Relaxed structures: amorphous SiO2/HfO2 with an oxide layer of 75% P and 25% B

Each slab has the added oxide between SiO2 below and HfO2 above. Learned potentials melted, quenched and relaxed it. DFT then relaxed only its middle, for up to 12 steps.

A slab (B2Hf24O114P6Si24), relaxed in r2SCAN:
170
Lattice="10.5 0 0 0 10.5 0 0 0 30" pbc="T T F"
O 9.397 2.346 5.195
O 0.727 4.237 5.228
O 8.346 4.826 5.202
Si 9.644 3.925 5.597
O 1.41 1.772 5.665
O 10.32 10.194 5.686
O 6.551 6.678 5.808
O 3.377 3.662 5.872
Si 10.37 1.303 5.981
Si 1.814 3.294 6.075
O 2.364 9.515 6.19
Si 7.235 5.285 6.318
O 4.699 8.564 6.414
O 6.019 4.172 6.463
Si 0.819 9.331 6.641
O 4.219 6.012 6.733
Si 5.361 7.169 6.8
Si 4.443 4.417 6.856
O 0.429 7.787 6.969
O 9.6 4.135 7.184
Si 3.451 9.07 7.318
O 9.992 1.498 7.562
O 1.483 3.366 7.673
O 7.773 5.666 7.828
O 0.869 9.965 8.141
O 2.749 7.837 8.156
Si 0.24 4.218 8.302
Si 1.226 7.245 8.317
O 5.928 7.349 8.328
O 4.053 10.207 8.321
O 4.112 3.984 8.381
O 0.948 5.666 8.414
Si 10.428 0.563 8.816
Si 6.828 6.173 9.012
O 9.137 10.197 9.306
O 5.173 2.019 9.421
O 6.252 4.724 9.424
O 6.543 10.428 9.367
Si 4.99 0.407 9.463
Si 5.083 3.627 9.622
O 10.21 3.825 9.828
O 0.581 7.801 9.761
O 0.556 1.459 9.956
O 8.344 1.999 10.011
Si 7.898 0.402 10.069
O 7.522 6.905 10.243
Si 9.848 2.406 10.559
O 4.427 10.486 10.909
O 4.854 3.891 11.21
Si 0.156 7.942 11.321
O 7.971 0.009 11.654
Si 7.914 6.512 11.754
O 9.503 6.884 11.795
O 3.961 7.27 11.816
O 10.328 9.479 11.833
O 7.357 4.986 11.995
O 9.879 1.78 12.085
O 1.447 7.502 12.224
Si 9.414 0.221 12.392
Si 5.974 4.205 12.37
Si 4.33 10.284 12.495
P 2.898 7.831 12.646
O 7.158 7.431 12.818
O 2.967 9.408 12.766
O 6.264 2.766 13.056
O 5.615 9.527 13.125
O 4.151 1.203 13.242
O 5.17 5.077 13.492
Si 6.441 8.374 13.881
O 9.276 0.149 14.012
Si 5.259 2.031 14.103
O 2.885 7.379 14.146
B 4.554 4.597 14.587
O 8.421 3.891 14.849
O 7.694 8.915 14.812
O 4.486 3.269 14.95
O 5.461 7.576 14.879
O 6.001 1.074 15.107
Si 3.981 7.092 15.32
P 8.814 9.885 15.291
O 3.98 5.449 15.487
O 10.031 9.144 15.84
O 8.27 0.29 16.35
P 8.28 3.952 16.297
O 7.629 5.352 16.738
O 3.526 7.75 16.682
O 2.198 2.055 16.831
O 7.404 2.847 17.003
O 1.825 4.647 17.045
Hf 6.329 0.976 17.065
O 9.518 3.825 17.234
B 6.482 5.722 17.374
O 4.754 2.039 17.497
Hf 3.848 3.728 17.49
O 5.447 9.758 17.455
O 5.429 4.949 17.596
O 2.012 10.071 17.578
P 1.6 1.113 17.832
O 6.499 7.082 17.815
Hf 0.182 8.738 17.791
O 1.146 7.005 17.876
O 8.889 7.867 17.949
O 0.037 0.999 18.051
P 1.566 5.549 18.221
Hf 3.862 9.023 18.181
Hf 8.843 2.538 18.666
P 7.61 7.659 18.731
O 2.99 5.53 18.877
O 7.468 1.045 18.968
O 2.044 1.48 19.274
O 0.575 5.03 19.27
O 7.206 8.959 19.355
O 4.21 3.393 19.584
O 0.278 9.379 19.63
O 7.669 3.683 19.741
O 7.839 6.598 19.783
O 3.938 7.751 19.761
O 3.927 10.322 19.87
O 10.219 2.6 20.235
Hf 0.365 0.625 20.534
Hf 3.697 1.755 20.707
Hf 3.638 5.038 20.741
Hf 7.119 10.496 20.72
Hf 7.421 5.089 20.96
O 2.402 3.419 21.244
Hf 0.534 4.289 21.165
Hf 4.036 8.886 21.323
O 8.999 0.421 21.37
O 5.582 1.189 21.378
O 5.49 5.574 21.421
O 2.113 0.572 21.539
O 1.99 5.878 21.483
O 5.859 9.074 21.541
O 9.275 5.286 21.566
O 0.352 2.211 23.092
O 3.858 2.207 23.09
O 7.358 2.209 23.09
O 0.35 7.462 23.104
O 3.857 7.459 23.102
O 7.358 7.461 23.103
O 0.36 4.936 23.297
O 3.86 4.934 23.293
O 7.361 4.934 23.295
O 0.359 10.183 23.29
O 3.859 10.18 23.287
O 7.36 10.181 23.29
Hf 2.109 0.796 23.573
Hf 5.611 0.795 23.573
Hf 9.109 0.799 23.576
Hf 2.109 6.048 23.587
Hf 5.611 6.047 23.587
Hf 9.109 6.051 23.59
Hf 0.36 3.459 24.679
Hf 3.86 3.458 24.676
Hf 7.361 3.458 24.678
Hf 0.358 8.715 24.685
Hf 3.859 8.714 24.682
Hf 7.359 8.713 24.684
O 2.108 2.166 25.044
O 5.609 2.164 25.045
O 9.108 2.166 25.05
O 2.113 4.606 25.11
O 5.61 4.605 25.108
O 9.111 4.607 25.111
O 2.107 7.419 25.057
O 5.608 7.418 25.058
O 9.107 7.419 25.065
O 2.11 9.861 25.104
O 5.608 9.861 25.105
O 9.11 9.862 25.107

A slab (B2Hf24O114P6Si24), relaxed in r2SCAN:
170
Lattice="10.5 0 0 0 10.5 0 0 0 30" pbc="T T F"
O 6.332 1.3 5.242
O 9.19 0.723 5.263
O 3.861 0.31 5.406
O 1.359 10.039 5.489
O 3.289 8.157 5.669
O 3.444 5.372 5.822
Si 7.74 1.018 6.017
Si 10.483 0.13 6.134
Si 4.929 1.329 6.096
Si 2.856 9.693 6.052
O 4.402 2.863 6.176
Si 3.821 6.833 6.448
O 5.456 6.79 6.465
O 7.414 4.981 6.735
O 1.947 3.514 6.821
Si 3.469 4.04 6.771
O 8.003 7.577 6.831
O 7.447 10.14 6.798
O 0.426 1.409 7.004
O 7.867 2.301 7.003
O 9.841 3.925 6.969
O 9.927 9.384 7.007
Si 6.879 6.454 7.16
Si 0.567 2.962 7.396
Si 8.284 3.799 7.431
Si 8.409 9.022 7.436
O 5.157 0.792 7.63
O 3.045 9.826 7.682
O 3.082 6.84 7.927
O 3.98 4.497 8.277
O 5.314 8.679 8.45
Si 4.472 10.071 8.455
O 6.716 6.516 8.779
O 0.556 2.949 9.014
O 8.104 3.951 9.023
O 8.279 9.181 9.028
Si 3.523 5.808 9.158
Si 5.771 7.557 9.577
O 3.919 10.403 9.944
O 6.575 2.065 10.136
O 2.25 5.424 10.074
O 4.472 6.77 10.074
Si 7.946 2.988 10.334
Si 0.473 2.535 10.527
O 1.687 1.448 10.61
O 4.839 4.25 10.631
Si 8.136 8.862 10.615
O 9.35 2.222 10.694
Si 5.284 2.81 10.807
O 6.66 8.197 10.774
Si 3.091 0.746 11.047
O 9.359 7.945 11.195
O 4.245 1.801 11.496
O 0.84 3.753 11.54
Si 1.71 5.119 11.541
O 8.216 10.184 11.538
O 7.391 3.726 11.667
O 0.834 6.383 12.021
O 8.841 5.638 12.23
Si 9.832 6.864 12.297
O 2.543 10.343 12.278
O 2.925 4.955 12.65
O 10.407 0.694 12.684
Si 8.83 0.272 12.907
Si 7.808 4.657 12.945
Si 1.313 0.107 13.286
O 7.777 1.352 13.427
O 6.537 5.356 13.614
O 3.313 2.849 13.881
O 9.741 7.365 13.865
O 0.92 9.143 13.886
P 3.196 4.375 14.049
O 8.542 3.704 14.057
O 8.958 9.658 14.127
O 1.736 1.109 14.474
Si 7.533 2.509 14.553
O 6.076 3.192 14.572
P 10.094 8.692 14.596
B 5.925 4.651 14.723
O 4.398 4.978 14.703
O 4.252 0.667 14.768
O 1.865 4.587 14.839
P 3.166 1.607 14.978
O 1.603 6.898 15.673
O 7.899 1.78 15.95
O 6.47 5.076 15.995
P 1.448 5.471 16.125
O 10.25 8.632 16.056
O 6.248 7.465 16.199
O 2.888 2.281 16.308
O 0 5.143 16.41
B 6.913 6.255 16.492
O 3.781 7.923 16.498
O 2.161 10.189 17.121
O 2.385 5.104 17.244
P 5.125 7.998 17.154
Hf 1.814 8.303 17.24
P 8.505 1.823 17.388
O 7.92 6.267 17.414
O 9.479 0.685 17.533
O 9.239 3.151 17.519
O 5.402 9.429 17.584
Hf 2.281 1.349 18.115
Hf 9.341 5.058 18.149
O 7.343 1.782 18.408
O 5.216 7.045 18.397
O 0.375 8.531 18.672
O 1.278 3.145 18.821
O 2.604 7.36 18.892
O 3.985 1.287 19.098
O 7.77 9.583 19.147
O 4.258 4.256 19.192
O 7.791 4.428 19.311
Hf 2.263 4.953 19.345
O 0.293 5.804 19.322
Hf 6.051 10.388 19.282
Hf 5.974 5.325 19.398
Hf 9.655 10.007 19.375
O 1.089 0.663 19.593
O 9.256 1.26 20.417
Hf 7.791 2.666 20.518
Hf 0.959 7.631 20.5
Hf 4.053 7.647 20.531
O 6.113 1.394 20.647
Hf 0.553 2.34 20.603
Hf 4.42 2.627 20.564
O 5.348 9.18 20.624
O 5.604 6.395 20.857
O 2.476 3.394 20.971
O 9.575 3.67 21.006
O 6.024 3.824 20.98
O 2.486 6.137 20.959
O 2.453 8.876 21.041
O 9.854 8.889 21.003
O 0.749 2.505 22.66
O 4.245 2.506 22.662
O 7.748 2.505 22.661
O 0.749 7.756 22.664
O 4.247 7.755 22.665
O 7.745 7.757 22.665
O 0.746 5.026 22.853
O 4.247 5.027 22.858
O 7.747 5.027 22.856
O 0.747 10.276 22.855
O 4.25 10.279 22.854
O 7.746 10.277 22.859
Hf 2.496 3.909 23.146
Hf 5.997 3.91 23.146
Hf 9.497 3.909 23.145
Hf 2.498 9.159 23.148
Hf 9.497 9.159 23.15
Hf 5.996 9.158 23.151
Hf 0.748 1.244 24.242
Hf 4.248 1.244 24.243
Hf 7.748 1.242 24.244
Hf 0.748 6.492 24.243
Hf 4.246 6.493 24.247
Hf 7.747 6.493 24.244
O 2.496 2.533 24.618
O 5.998 2.527 24.613
O 9.497 2.529 24.614
O 2.497 7.783 24.621
O 5.994 7.778 24.621
O 9.497 7.78 24.619
O 2.498 0.093 24.671
O 5.996 0.087 24.68
O 9.498 0.089 24.676
O 2.494 5.341 24.672
O 5.998 5.338 24.675
O 9.498 5.339 24.673

A slab (B2Hf24O114P6Si24), relaxed in r2SCAN:
170
Lattice="10.5 0 0 0 10.5 0 0 0 30" pbc="T T F"
O 3.067 4.83 5.275
O 4.667 7.1 5.343
O 5.625 4.54 5.395
O 2.52 8.545 5.47
O 5.421 1.825 5.655
O 1.335 2.779 5.684
O 0.708 10.421 5.727
Si 4.436 5.567 5.789
O 0.04 7.7 5.804
O 4.965 9.688 5.787
O 9.241 5.176 5.915
Si 4.02 8.399 6.079
O 3.071 0.876 6.176
O 7.597 3.036 6.154
Si 1.106 8.886 6.187
Si 1.522 1.25 6.29
Si 5.995 3.208 6.259
Si 2.011 4.146 6.317
Si 4.64 0.647 6.421
Si 10.241 6.297 6.582
O 1.077 5.396 6.771
Si 8.636 4.002 6.884
O 4.352 5.691 7.409
O 9.753 3.099 7.625
O 2.792 3.655 7.67
O 3.855 8.33 7.709
O 1.115 1.322 7.835
O 5.402 3.393 7.784
O 1.316 8.785 7.814
O 5.012 0.699 8.005
O 7.817 4.798 8.041
O 9.558 6.74 8.002
Si 4.153 4.334 8.268
Si 10.461 2.067 8.643
Si 2.661 8.774 8.731
Si 8.626 5.834 8.97
O 2.96 10.258 9.323
Si 4.322 0.625 9.435
O 9.53 0.955 9.475
O 0.709 2.872 9.842
O 4.107 4.784 9.797
O 9.514 4.887 9.914
O 7.668 6.768 9.875
O 2.654 7.824 10.028
O 3.941 2.068 10.073
O 5.365 10.428 10.474
Si 9.571 0.425 11.025
O 10.027 9.379 11.244
Si 4.429 5.153 11.343
O 0.08 6.718 11.298
Si 9.792 5.308 11.446
Si 7.268 6.544 11.439
Si 0.728 2.792 11.456
O 5.808 5.943 11.497
Si 2.999 7.759 11.635
O 8.075 0.648 11.734
Si 3.712 2.392 11.665
O 0.027 1.397 11.884
O 3.306 6.187 11.89
O 2.213 2.792 12.007
Si 4.888 10.206 12.008
O 4.561 3.71 12.085
O 0.046 4.086 12.141
O 8.35 5.554 12.13
Si 0.16 8.119 12.099
O 4.21 8.758 12.073
O 7.412 7.951 12.233
O 3.995 0.992 12.434
O 1.712 8.349 12.421
O 6.138 10.352 13.043
P 7.55 0.457 13.197
O 9.804 7.848 13.452
Si 8.244 8.2 13.608
O 8.348 9.815 13.838
O 7.629 1.662 14.061
O 3.813 7.268 14.587
O 7.16 5.041 14.714
O 7.46 7.577 14.841
P 7.162 6.197 15.596
O 9.375 3.42 15.837
P 4.185 6.743 15.89
O 9.603 0.515 16.076
Hf 8.125 1.948 16.192
O 5.709 6.517 16.203
O 6.819 0.178 16.342
O 3.578 5.347 16.264
O 1.062 9.569 16.253
B 10.461 3.772 16.529
O 0.208 5.196 16.66
O 8.01 6.298 16.844
P 10.223 9.949 16.933
O 4.425 10.163 16.95
O 0.783 2.892 17.117
O 3.86 7.69 17.106
O 9.28 8.753 17.122
O 6.723 2.935 17.183
P 5.885 10.158 17.386
B 3.657 4.748 17.527
Hf 2.591 9.331 17.529
O 3.451 3.443 17.643
O 1.338 7.252 17.611
P 0.633 5.988 17.914
O 6.241 8.707 17.869
O 8.679 1.585 18.309
O 0.185 10.373 18.373
Hf 8.212 7.631 18.453
O 2.735 0.629 18.637
Hf 1.997 2.546 18.641
O 3.865 5.568 18.642
O 6.056 0.509 18.723
O 1.322 4.945 18.849
O 9.845 6.292 18.816
Hf 6.947 2.504 19.024
O 6.582 6.547 19.117
Hf 4.783 7.433 19.08
O 2.912 8.626 19.359
O 8.164 3.976 19.811
Hf 9.843 1.031 19.914
O 0.073 2.87 19.92
O 8.105 9.034 19.858
O 5.602 3.594 19.999
O 2.747 3.208 20.345
Hf 9.969 4.842 20.48
Hf 2.927 5.066 20.511
O 5.07 8.801 20.498
Hf 3.12 10.323 20.537
Hf 6.617 5.138 20.579
Hf 6.564 10.07 20.603
O 1.278 0.65 20.906
O 8.043 1.125 20.898
O 4.693 6.167 20.944
O 4.783 0.823 21.036
O 1.199 5.936 21.081
O 8.424 6.106 21.069
O 3.015 4.917 22.66
O 6.515 4.918 22.658
O 10.018 4.919 22.659
O 3.015 10.167 22.658
O 6.517 10.168 22.655
O 10.017 10.169 22.657
O 3.018 2.195 22.852
O 6.517 2.195 22.851
O 10.018 2.196 22.851
O 3.017 7.444 22.855
O 6.518 7.444 22.851
O 10.018 7.445 22.852
Hf 1.267 1.082 23.142
Hf 4.766 1.082 23.141
Hf 8.267 1.082 23.14
Hf 1.266 6.331 23.144
Hf 4.767 6.331 23.143
Hf 8.268 6.331 23.142
Hf 3.017 3.666 24.243
Hf 6.517 3.667 24.242
Hf 10.018 3.667 24.241
Hf 3.018 8.917 24.242
Hf 6.518 8.917 24.239
Hf 10.018 8.918 24.242
O 1.264 4.962 24.618
O 4.767 4.963 24.617
O 8.267 4.96 24.615
O 1.265 10.212 24.615
O 4.768 10.213 24.614
O 8.265 10.211 24.612
O 1.268 2.52 24.666
O 4.767 2.521 24.666
O 8.267 2.52 24.665
O 1.267 7.771 24.667
O 4.769 7.772 24.665
O 8.267 7.77 24.667

A slab (B2Hf24O114P6Si24), relaxed in r2SCAN:
170
Lattice="10.5 0 0 0 10.5 0 0 0 30" pbc="T T F"
O 4.816 9.271 5.287
O 5.303 1.534 5.413
O 2.946 6.941 5.51
O 7.318 10.379 5.498
O 1.127 8.597 5.601
O 5.71 4.229 5.714
Si 5.718 0.02 5.86
O 1.994 0.681 5.93
O 5.503 6.865 5.995
Si 4.252 7.87 6.003
O 0.053 6.23 6.077
O 7.854 5.862 6.213
Si 1.434 7.113 6.196
O 9.991 10.393 6.204
Si 5.011 2.874 6.295
O 3.381 3.003 6.261
O 0.699 2.908 6.37
Si 1.025 9.971 6.429
Si 8.499 0.38 6.51
O 8.59 2.023 6.487
Si 6.28 5.552 6.501
Si 2.096 2.129 6.686
Si 9.253 5.872 7.045
Si 9.8 2.844 7.217
O 5.594 0.103 7.484
O 3.852 8.416 7.469
O 9.397 4.352 7.583
O 5.571 2.79 7.839
O 1.685 7.072 7.815
O 1.512 9.627 7.959
O 8.112 10.235 7.953
O 6.005 5.307 8.102
O 2.183 1.842 8.291
O 9.069 6.907 8.308
Si 2.499 8.381 8.351
O 10.091 1.973 8.554
Si 6.66 10.375 8.665
Si 5.738 3.947 8.978
Si 1.023 2.131 9.368
O 5.747 9.227 9.402
O 4.283 4.041 9.743
O 1.473 3.65 9.842
Si 8.544 7.111 9.82
O 6.939 7.1 9.916
O 2.672 8.26 9.944
O 7.015 3.789 9.961
O 7.353 0.498 10.052
O 9.006 8.621 10.305
O 0.961 0.983 10.501
Si 2.868 4.206 10.547
Si 6.057 8.238 10.639
O 8.864 5.735 10.673
O 2.721 5.79 10.938
Si 8.171 9.907 10.998
Si 7.743 4.634 11.168
Si 3.193 7.327 11.168
O 4.777 7.529 11.263
O 6.954 9.075 11.733
O 9.245 0.277 11.845
O 2.909 3.234 11.833
Si 0.349 0.503 11.924
O 6.497 5.345 11.949
O 8.438 3.633 12.246
O 0.907 9.543 12.397
O 2.701 7.933 12.605
O 0.896 1.625 12.942
Si 2.086 2.728 13.13
B 6.049 5.06 13.203
O 4.738 5.269 13.507
P 1.591 8.623 13.463
O 3.324 1.859 13.851
Si 8.314 3.836 13.88
O 0.636 7.511 13.872
O 1.52 3.914 13.973
O 6.866 4.535 14.153
O 9.472 4.75 14.433
O 5.732 1.925 14.613
O 8.174 2.364 14.609
O 2.136 9.461 14.593
Hf 0.747 5.62 14.762
Si 4.104 5.167 15.001
O 2.736 5.923 15.023
P 4.255 2.11 15.057
O 7.343 0.139 15.516
P 7.129 1.577 15.481
O 4.059 3.568 15.493
O 3.89 1.11 16.112
O 5.139 5.773 16.092
O 9.182 8.383 16.233
O 10.387 0.148 16.295
Hf 1.983 0.197 16.48
O 0.591 5.895 16.645
O 6.953 2.315 16.814
O 6.06 7.882 16.868
O 1.494 2.192 17.02
P 10.062 9.349 17.015
O 3.568 7.414 17.138
P 4.977 6.846 17.219
O 0.992 8.759 17.241
Hf 7.863 7.843 17.73
O 8.528 6.077 17.835
Hf 1.756 6.769 17.925
O 2.701 10.491 18.179
P 0.973 2.377 18.449
O 9.264 9.469 18.375
O 5.287 6.16 18.532
O 0.032 3.587 18.599
O 2.646 5.137 18.56
O 0.272 1.092 18.849
Hf 6.811 2.321 18.869
O 6.211 0.281 19.052
O 7.205 4.272 19.135
O 4.571 8.915 19.094
Hf 4.181 0.6 19.329
O 4.859 2.486 19.35
Hf 9.177 4.976 19.296
O 0.168 6.779 19.384
O 2.145 2.49 19.479
O 7.221 7.706 19.637
O 8.445 1.852 19.895
O 2.695 7.582 19.884
B 4.024 8.005 19.94
Hf 2.899 4.241 20.218
Hf 9.673 0.355 20.365
Hf 6.279 5.902 20.38
Hf 6.24 9.275 20.503
O 4.922 7.561 20.891
O 0.734 9.441 20.898
O 4.663 4.841 20.976
O 1.292 5.117 21.021
O 8.219 5.41 20.998
Hf 1.036 7.414 21.012
O 8.105 9.879 21.024
O 4.561 10.35 21.093
O 2.865 1.087 22.644
O 6.361 1.083 22.646
O 9.865 1.082 22.65
O 2.867 6.337 22.652
O 6.362 6.333 22.655
O 9.862 6.332 22.655
O 2.859 3.81 22.847
O 6.361 3.809 22.846
O 9.866 3.806 22.846
O 2.861 9.061 22.85
O 6.363 9.056 22.845
O 9.862 9.057 22.841
Hf 1.112 4.921 23.139
Hf 4.611 4.923 23.14
Hf 8.114 4.922 23.137
Hf 1.111 10.173 23.131
Hf 4.614 10.171 23.132
Hf 8.112 10.172 23.131
Hf 2.862 2.334 24.232
Hf 6.36 2.335 24.23
Hf 9.863 2.336 24.233
Hf 2.862 7.586 24.236
Hf 6.363 7.584 24.236
Hf 9.863 7.589 24.234
O 1.12 1.04 24.605
O 4.614 1.04 24.604
O 8.105 1.044 24.602
O 1.119 6.293 24.608
O 4.613 6.29 24.614
O 8.114 6.292 24.61
O 1.11 3.481 24.665
O 4.608 3.481 24.66
O 8.114 3.483 24.657
O 1.108 8.734 24.659
O 4.614 8.73 24.658
O 8.113 8.734 24.658

A slab (B2Hf24O114P6Si24), relaxed in r2SCAN:
170
Lattice="10.5 0 0 0 10.5 0 0 0 30" pbc="T T F"
O 3.835 1.949 5.309
O 5.42 7.312 5.308
O 4.566 9.791 5.391
O 7.179 9.641 5.469
O 4.214 4.76 5.556
O 2.009 0.063 5.743
O 2.869 7.014 5.847
O 0.617 8.298 5.8
O 9.753 10.49 5.801
O 0.619 5.64 5.935
Si 5.799 8.831 5.874
Si 3.579 0.453 5.952
Si 4.319 6.324 6.051
O 7.817 1.751 6.158
Si 3.627 3.347 6.155
Si 8.202 0.136 6.281
O 2.006 3.444 6.333
Si 0.658 9.84 6.297
O 9.778 3.491 6.443
Si 1.352 7.005 6.395
Si 0.667 4.243 6.765
Si 8.435 2.931 7.143
O 3.978 0.544 7.53
O 5.976 8.555 7.467
O 4.425 3.103 7.551
O 7.401 4.099 7.666
O 4.625 6.351 7.654
O 0.725 9.852 7.906
O 8.092 10.269 7.876
O 1.272 7.04 8.029
O 9.288 6.11 8.188
Si 4.677 1.736 8.389
O 0.771 4.534 8.364
O 8.822 2.155 8.51
Si 5.634 7.336 8.48
O 6.238 1.427 8.713
Si 7.967 5.289 8.671
Si 0.295 6.022 8.815
Si 7.788 0.97 8.924
O 6.863 6.361 8.93
Si 1.192 10.02 9.475
O 3.893 1.733 9.799
O 4.788 7.728 9.757
O 2.642 9.374 9.837
O 1.054 1.108 9.927
O 8.32 4.65 10.076
O 0.4 6.338 10.363
O 7.925 0.458 10.492
O 0.142 9.312 10.51
Si 3.949 8.756 10.639
O 5.04 9.984 10.747
O 10.387 3.426 10.771
Si 4.526 0.986 11.09
Si 0.533 2.032 11.154
Si 9.085 4.208 11.388
O 5.679 2.03 11.502
O 9.739 1.311 11.906
O 6.295 5.46 11.917
P 8.46 0.503 11.954
Si 0.425 6.271 11.985
O 3.522 7.945 11.981
Si 0.055 9.219 12.136
O 3.484 0.603 12.221
O 8.047 3.286 12.179
O 1.536 2.188 12.391
O 9.705 5.299 12.391
O 1.905 5.871 12.447
O 8.928 9.626 12.432
Si 6.683 2.59 12.604
O 0.115 7.717 12.613
O 7.427 1.057 12.944
O 1.131 10.151 12.895
Si 2.196 0.889 13.125
Si 3.094 6.79 13.079
P 5.726 5.177 13.234
O 4.241 5.648 13.383
O 5.795 3.573 13.549
O 6.492 5.776 14.425
O 2.604 7.588 14.377
O 2.867 1.189 14.541
O 0.819 0.97 15.798
P 1.866 7.505 15.836
O 0.767 8.568 15.794
P 2.167 1.632 15.923
O 2.199 3.148 15.93
P 6.182 5.921 16.034
O 1.376 6.075 15.955
O 5.642 7.325 16.124
O 4.987 4.928 16.292
O 8.902 1.217 16.53
O 7.436 5.424 16.651
O 2.945 7.889 16.819
O 10.06 3.558 16.891
Hf 10.136 9.993 16.929
O 3.001 1.05 17.048
P 9.135 2.43 17.448
Hf 1.358 4.441 17.413
O 8.755 8.789 17.357
B 4.53 4.622 17.621
O 7.818 3.057 17.887
O 3.323 5.122 17.974
Hf 4.66 7.921 18.011
O 5.34 3.916 18.436
O 5.974 9.343 18.459
O 6.231 6.668 18.575
O 0.73 10.026 18.585
O 9.855 1.845 18.672
O 1.647 2.936 18.808
O 1.008 5.905 18.773
Hf 7.422 4.857 18.865
O 8.697 6.392 18.915
Hf 7.692 8.173 19.042
Hf 2.493 0.846 19.058
O 3.553 9.668 19.105
O 8.332 10.245 19.455
O 4.046 7.344 19.757
O 9.227 4.296 19.995
O 4.137 1.388 20.103
Hf 2.661 6.082 20.138
B 7.995 0.727 20.337
Hf 0.081 2.896 20.338
Hf 10.176 6.254 20.322
Hf 5.21 9.913 20.288
Hf 4.983 3.24 20.419
O 9.34 8.161 20.448
Hf 10.197 9.953 20.389
O 1.25 0.983 20.736
O 6.681 0.986 20.683
O 6.64 4.352 20.687
O 3.689 4.516 20.789
O 1.369 7.61 20.794
O 6.567 8.452 20.788
O 1.101 4.641 20.914
O 9.099 1.223 20.985
O 0.046 2.797 22.46
O 5.292 2.813 22.459
O 0.05 6.301 22.462
O 5.295 6.303 22.459
O 0.043 9.806 22.455
O 5.294 9.801 22.452
O 7.825 6.301 22.648
O 2.571 9.806 22.647
O 2.571 2.807 22.659
O 7.82 2.807 22.654
O 2.573 6.304 22.655
O 7.817 9.802 22.658
Hf 1.455 1.055 22.941
Hf 6.708 1.055 22.941
Hf 1.458 4.556 22.946
Hf 6.704 4.556 22.944
Hf 1.458 8.056 22.939
Hf 6.707 8.05 22.94
Hf 4.041 2.807 24.045
Hf 9.292 2.802 24.043
Hf 4.043 6.306 24.044
Hf 9.291 6.301 24.042
Hf 4.041 9.805 24.035
Hf 9.294 9.802 24.04
O 0.085 1.05 24.414
O 5.334 1.057 24.407
O 0.084 4.551 24.416
O 5.335 4.558 24.419
O 0.085 8.057 24.409
O 5.335 8.056 24.412
O 2.894 1.054 24.466
O 8.145 1.056 24.468
O 2.894 4.559 24.476
O 8.143 4.556 24.47
O 8.145 8.048 24.468
O 2.894 8.059 24.466
